Relaxed point defects in YZrRu2 (P4/mmm)

Each is one defect in a periodic cell, named by the atoms that it adds and removes. Nearby atoms may have rearranged, and its site needn't be the most stable one. Unless it was free, the lattice is the bulk crystal's, which may come from another functional.

Co in place of one Y atom (CoRu24Y11Zr12, net moment 2.4 μB), relaxed in r2SCAN:
48
Lattice="6.6161 -3.3081 -6.7243 6.6161 3.3081 6.7243 3.3081 -6.6161 6.7243" pbc="T T T"
Zr 6.621 -3.305 -3.465
Ru 8.281 -4.98 -1.828
Ru 8.29 -1.651 -1.824
Ru 4.953 -1.643 -1.824
Y 9.933 -6.765 0.007
Y 6.625 -6.622 0.004
Y 9.932 -3.354 -0.004
Y 3.31 -3.296 0
Y 6.624 -3.305 -0.039
Y 10.066 -0.014 0
Ru 8.301 -8.298 1.798
Ru 11.56 -8.287 1.803
Ru 4.971 -4.955 1.83
Ru 8.28 -4.975 1.812
Ru 11.582 -4.958 1.815
Ru 8.29 -1.653 1.805
Ru 1.63 -1.621 1.794
Ru 4.957 -1.645 1.805
Ru 11.606 -1.632 1.798
Zr 6.615 -6.611 3.375
Zr 9.929 -6.619 3.366
Zr 13.244 -6.609 3.372
Zr 3.317 -3.311 3.373
Zr 6.625 -3.298 3.356
Zr 9.926 -3.313 3.372
Zr 13.233 -3.3 3.355
Zr 3.307 -0.001 3.356
Zr 6.621 0.009 3.362
Zr 9.936 0 3.353
Ru 4.945 -4.979 4.93
Ru 8.26 -4.957 4.923
Ru 11.594 -4.966 4.923
Ru 14.921 -4.989 4.934
Ru 4.969 -1.653 4.913
Ru 11.58 -1.656 4.898
Ru 8.271 -1.636 4.916
Ru 4.991 1.677 4.925
Ru 8.25 1.688 4.93
Co 3.313 -6.613 6.725
Y 6.484 -6.596 6.729
Y 9.929 -6.613 6.726
Y 6.619 -3.257 6.732
Y 6.618 0.154 6.721
Y 9.928 -3.305 6.767
Ru 8.26 -4.96 8.551
Ru 11.598 -4.967 8.553
Ru 8.27 -1.63 8.556
Zr 9.929 -3.306 10.193

Co in place of one Zr atom (CoRu24Y12Zr11, net moment 3.6 μB), relaxed in r2SCAN:
48
Lattice="6.6161 -3.3081 -6.7243 6.6161 3.3081 6.7243 3.3081 -6.6161 6.7243" pbc="T T T"
Y 6.617 -3.306 -6.646
Co 6.616 -3.308 -3.362
Ru 8.243 -4.939 -1.851
Ru 4.987 -1.682 -1.848
Ru 8.245 -1.677 -1.846
Y 6.615 -3.31 -0.078
Y 6.615 -6.612 -0.007
Y 9.925 -6.621 0.007
Y 3.314 -3.309 -0.009
Y 9.918 -3.311 -0.007
Y 3.302 0.001 0.009
Y 6.616 -0.007 0.001
Y 9.93 0.003 0.007
Ru 4.966 -4.958 1.807
Ru 8.266 -4.971 1.805
Ru 11.578 -4.96 1.813
Ru 4.956 -1.657 1.806
Ru 8.277 -1.66 1.805
Ru 1.629 -1.626 1.848
Ru 11.603 -1.631 1.846
Ru 8.298 -8.293 1.851
Ru 11.553 -8.29 1.854
Zr 6.617 -3.309 3.339
Zr 9.924 -6.668 3.365
Zr 6.617 -6.62 3.364
Zr 13.231 -6.597 3.365
Zr 3.307 -3.305 3.36
Zr 9.926 -3.327 3.359
Zr 13.232 -3.256 3.36
Zr 3.26 0.005 3.364
Zr 6.616 0 3.362
Zr 9.972 -0.005 3.36
Ru 4.958 -4.966 4.917
Ru 8.269 -4.977 4.909
Ru 11.579 -4.964 4.911
Ru 14.89 -4.953 4.919
Ru 4.952 -1.653 4.906
Ru 8.281 -1.656 4.903
Ru 11.603 -1.634 4.871
Ru 4.955 1.66 4.919
Ru 8.276 1.657 4.918
Y 6.617 -3.304 6.716
Y 9.924 -3.312 6.732
Y 6.617 0.007 6.724
Ru 8.259 -4.96 8.545
Ru 11.588 -4.963 8.542
Ru 8.271 -1.639 8.54
Zr 9.923 -3.307 10.11

Co in place of one Ru atom (CoRu23Y12Zr12, net moment 0.7 μB), relaxed in r2SCAN:
48
Lattice="6.6161 -3.3081 -6.7243 6.6161 3.3081 6.7243 3.3081 -6.6161 6.7243" pbc="T T T"
Zr 6.617 -3.31 -3.356
Ru 8.278 -4.962 -1.811
Ru 8.275 -1.652 -1.839
Ru 4.966 -1.649 -1.811
Y 6.622 -6.613 0.001
Y 9.933 -6.617 0.004
Y 3.313 -3.303 0.001
Y 6.622 -3.304 0
Y 9.929 -3.306 0
Ru 8.286 -8.267 1.816
Ru 4.968 -4.957 1.81
Ru 8.279 -4.961 1.811
Ru 11.584 -4.966 1.815
Ru 8.276 -1.65 1.816
Ru 1.659 -1.641 1.817
Ru 4.965 -1.646 1.812
Ru 11.586 -1.647 1.812
Co 11.584 -8.266 1.854
Zr 6.621 -6.613 3.363
Zr 9.925 -6.608 3.368
Zr 13.242 -6.608 3.368
Zr 3.314 -3.305 3.362
Zr 6.621 -3.305 3.361
Zr 9.928 -3.305 3.363
Zr 13.237 -3.305 3.363
Zr 3.318 -0.002 3.368
Zr 6.622 0.002 3.364
Zr 9.928 0.002 3.364
Ru 4.967 -4.96 4.906
Ru 8.274 -4.962 4.913
Ru 11.583 -4.961 4.911
Ru 14.892 -4.962 4.913
Ru 4.965 -1.653 4.914
Ru 8.273 -1.654 4.916
Ru 11.585 -1.65 4.91
Ru 4.968 1.658 4.914
Ru 8.275 1.659 4.915
Y 3.317 -6.61 6.727
Y 6.617 -6.61 6.729
Y 9.929 -6.614 6.725
Y 13.238 -6.614 6.725
Y 6.618 -3.308 6.727
Y 9.929 -3.305 6.725
Y 6.621 0.003 6.725
Ru 8.266 -4.959 8.541
Ru 11.583 -4.959 8.539
Ru 8.272 -1.653 8.537
Zr 9.93 -3.306 10.087
